Relaxed point defects in Sn2O3 (R-3)

Each is one defect in a periodic cell, named by the atoms that it adds and removes. Nearby atoms may have rearranged, and its site needn't be the most stable one. Unless it was free, the lattice is the bulk crystal's, which may come from another functional.

V in place of one Sn atom (O36Sn23V, charge -1, atomic moments summing to 1.8 μB), relaxed in r2SCAN+rVV10:
60
Lattice="5.314 -9.2041 0 -2.657 -7.6701 6.8674 -7.971 -1.534 -6.8674" pbc="T T T"
O -3.577 -9.13 -5.751
O -6.23 -4.54 -5.744
Sn -5.282 -6.143 -4.655
Sn -2.649 -10.738 -4.648
Sn -2.647 -13.748 -2.209
Sn -5.292 -9.231 -2.206
Sn -0.062 -9.207 -2.213
Sn -2.682 -4.608 -2.208
O -4.51 -13.796 -1.142
O -7.026 -12.213 -1.098
O -1.782 -12.192 -1.104
O -4.356 -10.764 -1.105
O 0.912 -10.799 -1.134
O -7.165 -9.199 -1.12
O -1.849 -9.248 -1.111
O 3.47 -9.202 -1.117
O -9.706 -7.613 -1.109
O -4.391 -7.604 -1.128
O 0.917 -7.613 -1.11
O -7.049 -6.184 -1.116
O -1.756 -6.215 -1.111
O -4.523 -4.576 -1.119
O 0.804 -4.595 -1.115
O -1.734 -3.017 -1.111
Sn -5.311 -15.322 -0.012
Sn -5.243 -12.231 0.002
Sn -0.068 -12.236 -0.002
Sn -7.954 -10.739 0.002
V -2.656 -10.731 -0.009
Sn 2.637 -10.746 -0.013
Sn -7.961 -7.661 0.006
Sn -2.662 -7.745 0.002
Sn 2.652 -7.67 0.004
Sn -5.302 -6.127 -0.007
Sn -0.019 -6.143 -0.004
Sn 0.001 -3.064 0.011
O -3.579 -15.387 1.107
O -6.101 -13.786 1.111
O -0.795 -13.808 1.131
O -3.526 -12.193 1.099
O 1.711 -12.212 1.107
O -6.23 -10.794 1.124
O -0.965 -10.764 1.09
O 4.382 -10.791 1.108
O -3.472 -9.257 1.104
O -8.781 -9.206 1.118
O 1.846 -9.212 1.117
O -6.22 -7.608 1.112
O -0.924 -7.611 1.127
O -3.568 -6.213 1.104
O 1.733 -6.181 1.104
O -0.816 -4.603 1.121
Sn -2.655 -13.758 2.201
Sn -0.03 -9.25 2.203
Sn -5.254 -9.213 2.207
Sn -2.673 -4.613 2.204
Sn -0.004 -12.246 4.655
Sn -2.661 -7.663 4.651
O 0.916 -13.863 5.746
O -1.731 -9.267 5.753

V in place of one Sn atom (O36Sn23V, atomic moments summing to 0.9 μB), loosely relaxed in r2SCAN+rVV10:
60
Lattice="5.314 -9.2041 0 -2.657 -7.6701 6.8674 -7.971 -1.534 -6.8674" pbc="T T T"
O -6.219 -4.546 -5.756
O -3.588 -9.146 -5.747
Sn -2.644 -10.75 -4.653
Sn -5.304 -6.151 -4.648
Sn -2.66 -13.751 -2.2
Sn -5.289 -9.219 -2.198
Sn -0.059 -9.215 -2.22
Sn -2.684 -4.598 -2.217
O -4.506 -13.795 -1.115
O -6.988 -12.197 -1.104
O -1.809 -12.161 -1.082
O -4.254 -10.784 -1.054
O 0.884 -10.791 -1.115
O -1.897 -9.284 -1.09
O -7.147 -9.195 -1.124
O 3.454 -9.21 -1.115
O -9.706 -7.617 -1.101
O -4.399 -7.617 -1.118
O 0.906 -7.625 -1.12
O -7.054 -6.181 -1.109
O -1.753 -6.221 -1.131
O -4.537 -4.584 -1.128
O 0.809 -4.593 -1.123
O -1.748 -3.017 -1.104
Sn -5.316 -15.338 0.004
Sn -5.249 -12.26 0.04
Sn -0.071 -12.254 -0.016
Sn -7.949 -10.741 -0.006
V -2.67 -10.7 -0.017
Sn 2.63 -10.748 -0.002
Sn -7.962 -7.663 0.011
Sn -2.662 -7.708 -0.003
Sn 2.644 -7.676 0.001
Sn -5.314 -6.128 0.001
Sn -0.012 -6.139 -0.019
Sn 0.001 -3.063 0.004
O -1.072 -10.778 1.046
O -3.578 -15.389 1.117
O -6.101 -13.799 1.139
O -0.807 -13.799 1.13
O -3.518 -12.155 1.108
O 1.677 -12.199 1.114
O -6.204 -10.777 1.105
O 4.379 -10.798 1.111
O -3.436 -9.283 1.073
O -8.766 -9.214 1.118
O 1.82 -9.213 1.12
O -6.214 -7.616 1.119
O -0.923 -7.621 1.107
O -3.575 -6.211 1.106
O 1.724 -6.192 1.105
O -0.821 -4.608 1.107
Sn -2.659 -13.756 2.211
Sn -5.254 -9.216 2.214
Sn -0.048 -9.243 2.189
Sn -2.668 -4.601 2.205
Sn 0.012 -12.245 4.657
Sn -2.669 -7.662 4.659
O -1.726 -9.266 5.75
O 0.915 -13.862 5.756

V in place of one Sn atom (O36Sn23V, charge +2, atomic moments summing to 0.9 μB), loosely relaxed in r2SCAN+rVV10:
60
Lattice="5.314 -9.2041 0 -2.657 -7.6701 6.8674 -7.971 -1.534 -6.8674" pbc="T T T"
V -2.665 -10.737 -6.259
O -6.237 -4.513 -5.712
O -3.542 -9.201 -5.602
Sn -5.312 -6.104 -4.561
Sn -2.702 -13.767 -2.26
Sn -5.328 -9.232 -2.253
Sn -0.009 -9.177 -2.257
Sn -2.627 -4.563 -2.233
O -1.732 -12.211 -1.163
O -1.842 -9.206 -1.165
O -4.397 -7.632 -1.154
O -7.072 -6.21 -1.174
O -4.482 -4.599 -1.158
O -4.546 -13.839 -1.108
O -7.062 -12.215 -1.074
O -4.406 -10.807 -1.127
O 0.956 -10.795 -1.145
O -7.214 -9.206 -1.092
O 0.972 -7.612 -1.089
O -1.719 -6.18 -1.135
O 0.822 -4.579 -1.087
O -1.696 -2.959 -1.056
O -4.559 -17.068 -0.847
O 3.771 -9.188 -0.823
Sn -2.653 -7.677 -0.052
Sn -5.302 -6.141 -0.061
Sn -5.294 -12.264 0.022
Sn -0.006 -12.288 -0.044
Sn 2.602 -10.768 0.048
Sn -2.648 -10.741 -0.044
Sn -7.918 -7.633 0.015
Sn -0.009 -6.143 0.008
Sn -5.332 -15.299 0.098
Sn -7.923 -10.748 0.055
Sn 2.626 -7.635 0.123
Sn 0.004 -3.111 0.073
O -3.555 -15.383 1.092
O -0.802 -13.825 1.068
O -3.551 -12.211 1.102
O 1.725 -12.247 1.139
O -0.91 -10.81 1.072
O -8.891 -9.158 1.143
O -3.431 -9.209 1.099
O 1.814 -9.22 1.131
O -6.206 -7.611 1.114
O -0.931 -7.618 1.106
O -3.584 -6.218 1.08
O -6.124 -13.775 1.19
O -6.212 -10.77 1.159
O 4.412 -10.682 1.173
O 1.71 -6.161 1.185
O -0.826 -4.613 1.163
Sn -2.603 -13.787 2.218
Sn -5.232 -9.179 2.224
Sn -0.055 -9.236 2.213
Sn -2.696 -4.668 2.227
Sn -2.671 -7.678 4.471
Sn 0.019 -12.303 4.682
O 0.93 -13.898 5.844
O -1.85 -9.069 5.998

V in place of one Sn atom (O36Sn23V, charge -3, atomic moments summing to 2.1 μB), loosely relaxed in r2SCAN+rVV10:
60
Lattice="5.314 -9.2041 0 -2.657 -7.6701 6.8674 -7.971 -1.534 -6.8674" pbc="T T T"
O -3.567 -9.132 -5.752
O -6.226 -4.525 -5.744
Sn -2.649 -10.743 -4.634
Sn -5.283 -6.128 -4.639
Sn -2.625 -13.769 -2.239
Sn -5.295 -9.219 -2.229
Sn -0.064 -9.183 -2.234
Sn -2.673 -4.622 -2.207
O -4.502 -13.807 -1.156
O -1.744 -12.239 -1.156
O -4.419 -10.772 -1.169
O -7.036 -12.228 -1.108
O 0.911 -10.796 -1.146
O -7.169 -9.196 -1.122
O -1.826 -9.186 -1.148
O 3.473 -9.201 -1.117
O -9.706 -7.622 -1.103
O -4.394 -7.601 -1.116
O 0.912 -7.604 -1.1
O -7.042 -6.198 -1.111
O -1.759 -6.207 -1.089
O -4.512 -4.584 -1.117
O 0.808 -4.606 -1.106
O -1.734 -3.014 -1.119
Sn -5.314 -15.315 -0.018
Sn -5.238 -12.231 -0.019
Sn -0.073 -12.233 -0.008
Sn -7.949 -10.745 -0.014
V -2.658 -10.73 -0.03
Sn 2.632 -10.748 -0.017
Sn -2.661 -7.751 0.016
Sn -7.96 -7.662 0.016
Sn 2.65 -7.67 0.01
Sn -5.299 -6.118 0.009
Sn -0.022 -6.137 0.023
Sn 0 -3.072 0.006
O -3.59 -15.396 1.11
O -6.11 -13.784 1.105
O -0.808 -13.801 1.138
O -3.552 -12.221 1.108
O 1.717 -12.216 1.095
O -6.231 -10.794 1.12
O -0.918 -10.764 1.109
O 4.389 -10.784 1.104
O -8.777 -9.214 1.119
O -3.498 -9.22 1.135
O 1.858 -9.212 1.124
O -6.223 -7.603 1.123
O -0.922 -7.612 1.147
O -3.571 -6.209 1.118
O 1.743 -6.179 1.125
O -0.816 -4.592 1.14
Sn -2.675 -13.742 2.219
Sn -0.032 -9.276 2.243
Sn -5.252 -9.222 2.232
Sn -2.691 -4.608 2.255
Sn 0.006 -12.253 4.597
Sn -2.66 -7.654 4.611
O 0.913 -13.874 5.75
O -1.738 -9.259 5.758

V in place of one Sn atom (O36Sn23V, charge -2, atomic moments summing to 2.6 μB), loosely relaxed in r2SCAN+rVV10:
60
Lattice="5.314 -9.2041 0 -2.657 -7.6701 6.8674 -7.971 -1.534 -6.8674" pbc="T T T"
O -3.574 -9.128 -5.756
O -6.233 -4.531 -5.74
Sn -2.653 -10.738 -4.652
Sn -5.281 -6.139 -4.659
Sn -2.631 -13.762 -2.22
Sn -5.304 -9.221 -2.211
Sn -0.062 -9.191 -2.23
Sn -2.681 -4.612 -2.202
O -4.511 -13.801 -1.157
O -1.742 -12.238 -1.151
O -4.422 -10.774 -1.164
O -1.823 -9.189 -1.152
O -7.041 -12.226 -1.097
O 0.915 -10.798 -1.142
O -7.179 -9.197 -1.118
O 3.474 -9.204 -1.117
O -9.703 -7.614 -1.102
O -4.394 -7.597 -1.123
O 0.922 -7.603 -1.111
O -7.043 -6.193 -1.114
O -1.758 -6.201 -1.099
O -4.509 -4.579 -1.111
O 0.8 -4.599 -1.109
O -1.729 -3.015 -1.108
Sn -5.312 -15.313 -0.017
Sn -5.238 -12.228 -0.01
Sn -0.074 -12.233 -0.004
Sn -7.948 -10.741 0.001
V -2.657 -10.731 -0.025
Sn 2.629 -10.748 -0.014
Sn -2.661 -7.755 0.004
Sn -7.956 -7.659 0.016
Sn 2.651 -7.671 0.003
Sn -5.3 -6.121 0.005
Sn -0.024 -6.148 0.003
Sn 0.001 -3.068 0.014
O -3.59 -15.397 1.11
O -6.113 -13.788 1.105
O -0.797 -13.806 1.142
O -3.554 -12.229 1.117
O 1.72 -12.217 1.107
O -6.234 -10.798 1.129
O -0.915 -10.767 1.117
O 4.381 -10.791 1.105
O -8.782 -9.21 1.119
O -3.493 -9.215 1.136
O 1.863 -9.21 1.123
O -6.223 -7.601 1.123
O -0.925 -7.607 1.141
O -3.564 -6.21 1.109
O 1.735 -6.178 1.104
O -0.808 -4.602 1.13
Sn -2.67 -13.754 2.205
Sn -0.025 -9.261 2.211
Sn -5.25 -9.217 2.221
Sn -2.673 -4.615 2.204
Sn -0.009 -12.248 4.656
Sn -2.657 -7.66 4.653
O 0.918 -13.874 5.74
O -1.733 -9.266 5.758

V in place of one Sn atom (O36Sn23V, charge +1), relaxed in HSE06:
60
Lattice="5.314 -9.2041 0 -2.657 -7.6701 6.8674 -7.971 -1.534 -6.8674" pbc="T T T"
O -6.215 -4.544 -5.779
O -3.583 -9.136 -5.743
Sn -2.637 -10.749 -4.668
Sn -5.303 -6.144 -4.678
Sn -2.669 -13.761 -2.185
Sn -5.292 -9.213 -2.196
Sn -0.047 -9.218 -2.185
Sn -2.677 -4.596 -2.2
O -4.474 -13.782 -1.08
O -6.998 -12.182 -1.121
O -4.224 -10.8 -1.053
O 0.886 -10.789 -1.092
O -1.934 -9.345 -1.058
O -7.145 -9.189 -1.126
O 3.452 -9.206 -1.101
O -9.706 -7.598 -1.089
O -4.393 -7.639 -1.095
O 0.913 -7.627 -1.117
O -7.053 -6.177 -1.112
O -1.749 -6.247 -1.138
O -4.547 -4.58 -1.118
O 0.8 -4.597 -1.129
O -1.757 -3.015 -1.09
O -1.819 -12.076 -1.037
Sn -5.312 -15.332 0.02
Sn -0.031 -12.254 0.007
Sn -5.28 -12.248 0.005
Sn -7.964 -10.73 -0.022
V -2.66 -10.744 0
Sn 2.647 -10.739 0.014
Sn -7.963 -7.662 0.002
Sn -2.659 -7.709 -0.007
Sn 2.652 -7.67 0.005
Sn -5.314 -6.133 -0.01
Sn -0.008 -6.14 -0.028
Sn 0.001 -3.067 -0.005
O -1.085 -10.793 1.041
O -3.561 -15.378 1.113
O -6.074 -13.773 1.131
O -0.829 -13.793 1.096
O 1.692 -12.195 1.124
O -3.497 -12.054 1.061
O -6.2 -10.766 1.073
O 4.39 -10.805 1.108
O -3.387 -9.342 1.051
O -8.758 -9.206 1.107
O 1.823 -9.207 1.116
O -6.218 -7.609 1.108
O -0.924 -7.641 1.077
O -3.581 -6.228 1.094
O 1.72 -6.194 1.093
O -0.82 -4.616 1.09
Sn -2.645 -13.776 2.192
Sn -5.269 -9.217 2.182
Sn -0.031 -9.227 2.186
Sn -2.652 -4.618 2.191
Sn 0.004 -12.252 4.669
Sn -2.673 -7.649 4.675
O -1.736 -9.262 5.749
O 0.924 -13.849 5.776

V in place of one Sn atom (O36Sn23V, atomic moments summing to 1 μB), loosely relaxed in HSE06:
60
Lattice="5.314 -9.2041 0 -2.657 -7.6701 6.8674 -7.971 -1.534 -6.8674" pbc="T T T"
O -3.59 -9.142 -5.753
O -6.223 -4.54 -5.764
Sn -2.647 -10.752 -4.679
Sn -5.306 -6.151 -4.681
Sn -2.663 -13.752 -2.166
Sn -5.286 -9.215 -2.171
Sn -0.061 -9.213 -2.201
Sn -2.684 -4.6 -2.193
O -4.511 -13.794 -1.101
O -6.986 -12.191 -1.092
O -1.803 -12.158 -1.078
O 0.885 -10.792 -1.109
O -1.898 -9.281 -1.08
O -7.147 -9.196 -1.113
O 3.451 -9.21 -1.107
O -9.707 -7.614 -1.089
O -4.394 -7.614 -1.106
O 0.906 -7.624 -1.11
O -7.053 -6.188 -1.103
O -1.75 -6.226 -1.123
O -4.538 -4.587 -1.121
O 0.806 -4.594 -1.115
O -1.749 -3.015 -1.097
O -4.248 -10.787 -1.041
Sn -5.318 -15.337 0.006
Sn -5.25 -12.26 0.044
Sn -0.068 -12.256 -0.02
Sn -7.951 -10.738 -0.005
V -2.667 -10.7 -0.014
Sn 2.629 -10.747 -0.004
Sn -7.962 -7.664 0.012
Sn -2.659 -7.706 -0.002
Sn 2.645 -7.677 0.001
Sn -5.317 -6.128 -0.001
Sn -0.013 -6.138 -0.02
Sn 0 -3.066 0.001
O -1.071 -10.78 1.035
O -3.581 -15.394 1.108
O -6.1 -13.798 1.131
O -0.803 -13.798 1.117
O -3.519 -12.151 1.102
O 1.677 -12.195 1.104
O -6.205 -10.777 1.097
O 4.376 -10.803 1.098
O -3.426 -9.28 1.069
O -8.765 -9.213 1.11
O 1.821 -9.214 1.109
O -6.216 -7.613 1.111
O -0.923 -7.619 1.101
O -3.579 -6.215 1.094
O 1.721 -6.198 1.094
O -0.82 -4.608 1.097
Sn -2.658 -13.761 2.179
Sn -5.252 -9.215 2.191
Sn -0.045 -9.243 2.172
Sn -2.671 -4.604 2.175
Sn 0.014 -12.241 4.691
Sn -2.669 -7.661 4.685
O 0.917 -13.867 5.764
O -1.726 -9.27 5.756

V in place of one Sn atom (O36Sn23V, charge -1, atomic moments summing to 1.9 μB), relaxed in HSE06:
60
Lattice="5.314 -9.2041 0 -2.657 -7.6701 6.8674 -7.971 -1.534 -6.8674" pbc="T T T"
O -3.579 -9.129 -5.76
O -6.232 -4.537 -5.752
Sn -2.652 -10.74 -4.668
Sn -5.285 -6.143 -4.669
Sn -2.649 -13.747 -2.19
Sn -5.291 -9.229 -2.187
Sn -0.065 -9.205 -2.199
Sn -2.683 -4.608 -2.194
O -4.512 -13.794 -1.128
O -7.028 -12.212 -1.087
O -1.772 -12.2 -1.096
O -4.368 -10.768 -1.098
O 0.912 -10.8 -1.126
O -7.165 -9.2 -1.108
O -1.847 -9.236 -1.104
O 3.47 -9.202 -1.11
O -9.706 -7.612 -1.1
O -4.388 -7.603 -1.117
O 0.917 -7.612 -1.104
O -7.049 -6.186 -1.11
O -1.752 -6.212 -1.104
O -4.521 -4.578 -1.111
O 0.805 -4.597 -1.106
O -1.734 -3.016 -1.105
Sn -5.312 -15.322 -0.011
Sn -5.25 -12.233 0.007
Sn -0.061 -12.239 -0.001
Sn -7.956 -10.738 0.003
V -2.658 -10.732 -0.007
Sn 2.638 -10.745 -0.015
Sn -7.961 -7.661 0.005
Sn -2.66 -7.737 0.002
Sn 2.651 -7.671 0.002
Sn -5.305 -6.128 -0.008
Sn -0.016 -6.144 -0.005
Sn 0 -3.066 0.008
O -3.582 -15.39 1.098
O -6.106 -13.79 1.103
O -0.796 -13.808 1.121
O -3.536 -12.199 1.098
O 1.716 -12.212 1.097
O -6.232 -10.793 1.119
O -0.952 -10.769 1.086
O 4.382 -10.794 1.095
O -8.782 -9.205 1.108
O -3.469 -9.243 1.101
O 1.848 -9.212 1.105
O -6.222 -7.606 1.105
O -0.922 -7.609 1.12
O -3.57 -6.21 1.093
O 1.734 -6.183 1.094
O -0.814 -4.604 1.109
Sn -2.657 -13.762 2.185
Sn -0.026 -9.253 2.186
Sn -5.251 -9.211 2.191
Sn -2.671 -4.614 2.186
Sn 0 -12.244 4.673
Sn -2.66 -7.661 4.666
O 0.917 -13.866 5.752
O -1.732 -9.269 5.759

V in place of one Sn atom (O36Sn23V, charge -2, atomic moments summing to 2.7 μB), loosely relaxed in HSE06:
60
Lattice="5.314 -9.2041 0 -2.657 -7.6701 6.8674 -7.971 -1.534 -6.8674" pbc="T T T"
O -3.574 -9.125 -5.762
O -6.241 -4.533 -5.74
Sn -2.655 -10.738 -4.662
Sn -5.279 -6.14 -4.671
Sn -2.637 -13.762 -2.214
Sn -5.312 -9.222 -2.208
Sn -0.06 -9.187 -2.223
Sn -2.684 -4.61 -2.186
O -1.722 -12.271 -1.161
O -4.465 -10.774 -1.169
O -1.809 -9.152 -1.164
O -4.516 -13.8 -1.143
O -7.05 -12.232 -1.076
O 0.921 -10.796 -1.135
O -7.186 -9.201 -1.108
O 3.478 -9.2 -1.109
O -9.709 -7.614 -1.099
O -4.394 -7.597 -1.12
O 0.929 -7.598 -1.102
O -7.047 -6.197 -1.11
O -1.755 -6.188 -1.086
O -4.501 -4.582 -1.101
O 0.804 -4.596 -1.1
O -1.724 -3.011 -1.109
Sn -5.311 -15.312 -0.018
Sn -5.235 -12.222 -0.002
Sn -0.077 -12.231 -0.005
Sn -7.952 -10.744 0.008
V -2.659 -10.735 -0.021
Sn 2.632 -10.748 -0.02
Sn -2.66 -7.756 0.005
Sn -7.962 -7.662 0.012
Sn 2.655 -7.669 0.004
Sn -5.3 -6.126 -0.003
Sn -0.021 -6.146 0.003
Sn -0.001 -3.067 0.015
O -3.592 -15.402 1.103
O -6.127 -13.794 1.091
O -0.794 -13.813 1.128
O -3.579 -12.27 1.138
O 1.732 -12.222 1.089
O -6.239 -10.795 1.127
O -0.872 -10.775 1.133
O 4.38 -10.79 1.094
O -8.79 -9.209 1.109
O -3.503 -9.177 1.15
O 1.868 -9.209 1.109
O -6.229 -7.601 1.111
O -0.916 -7.604 1.134
O -3.564 -6.199 1.095
O 1.738 -6.177 1.095
O -0.809 -4.601 1.121
Sn -2.663 -13.767 2.201
Sn -0.015 -9.26 2.203
Sn -5.249 -9.205 2.214
Sn -2.675 -4.614 2.184
Sn -0.006 -12.248 4.678
Sn -2.655 -7.663 4.666
O 0.919 -13.875 5.743
O -1.733 -9.271 5.763

V in place of one Sn atom (O36Sn23V, charge -3, atomic moments summing to 2.2 μB), loosely relaxed in HSE06:
60
Lattice="5.314 -9.2041 0 -2.657 -7.6701 6.8674 -7.971 -1.534 -6.8674" pbc="T T T"
O -3.566 -9.133 -5.762
O -6.224 -4.521 -5.744
Sn -2.65 -10.746 -4.668
Sn -5.277 -6.13 -4.678
Sn -2.627 -13.772 -2.203
Sn -5.302 -9.214 -2.202
Sn -0.065 -9.172 -2.192
Sn -2.681 -4.621 -2.169
O -1.714 -12.267 -1.159
O -4.457 -10.777 -1.178
O -1.826 -9.141 -1.156
O -4.501 -13.807 -1.14
O -7.029 -12.23 -1.095
O 0.916 -10.794 -1.137
O -7.176 -9.198 -1.114
O 3.472 -9.196 -1.118
O -9.706 -7.623 -1.104
O -4.393 -7.598 -1.102
O 0.913 -7.601 -1.085
O -7.041 -6.209 -1.107
O -1.768 -6.195 -1.068
O -4.511 -4.586 -1.099
O 0.818 -4.612 -1.104
O -1.732 -3.003 -1.132
Sn -5.318 -15.321 -0.029
Sn -5.235 -12.228 -0.015
Sn -0.068 -12.227 0
Sn -7.952 -10.75 -0.019
V -2.659 -10.732 -0.021
Sn 2.639 -10.747 -0.022
Sn -7.967 -7.668 0.009
Sn -2.662 -7.743 0.032
Sn 2.652 -7.667 0.004
Sn -5.303 -6.125 0.01
Sn -0.021 -6.126 0.029
Sn 0.003 -3.083 -0.004
O -3.6 -15.411 1.097
O -6.12 -13.794 1.084
O -0.807 -13.806 1.126
O -3.584 -12.259 1.134
O 1.733 -12.221 1.074
O -6.238 -10.797 1.109
O -0.877 -10.771 1.129
O 4.397 -10.781 1.082
O -8.781 -9.217 1.106
O 1.876 -9.212 1.113
O -6.241 -7.6 1.117
O -0.917 -7.608 1.144
O -3.586 -6.201 1.121
O 1.75 -6.187 1.124
O -0.82 -4.582 1.141
O -3.511 -9.18 1.153
Sn -2.673 -13.763 2.191
Sn -0.011 -9.272 2.217
Sn -5.265 -9.21 2.201
Sn -2.714 -4.612 2.279
Sn 0.039 -12.241 4.569
Sn -2.661 -7.656 4.624
O 0.915 -13.881 5.746
O -1.735 -9.26 5.759
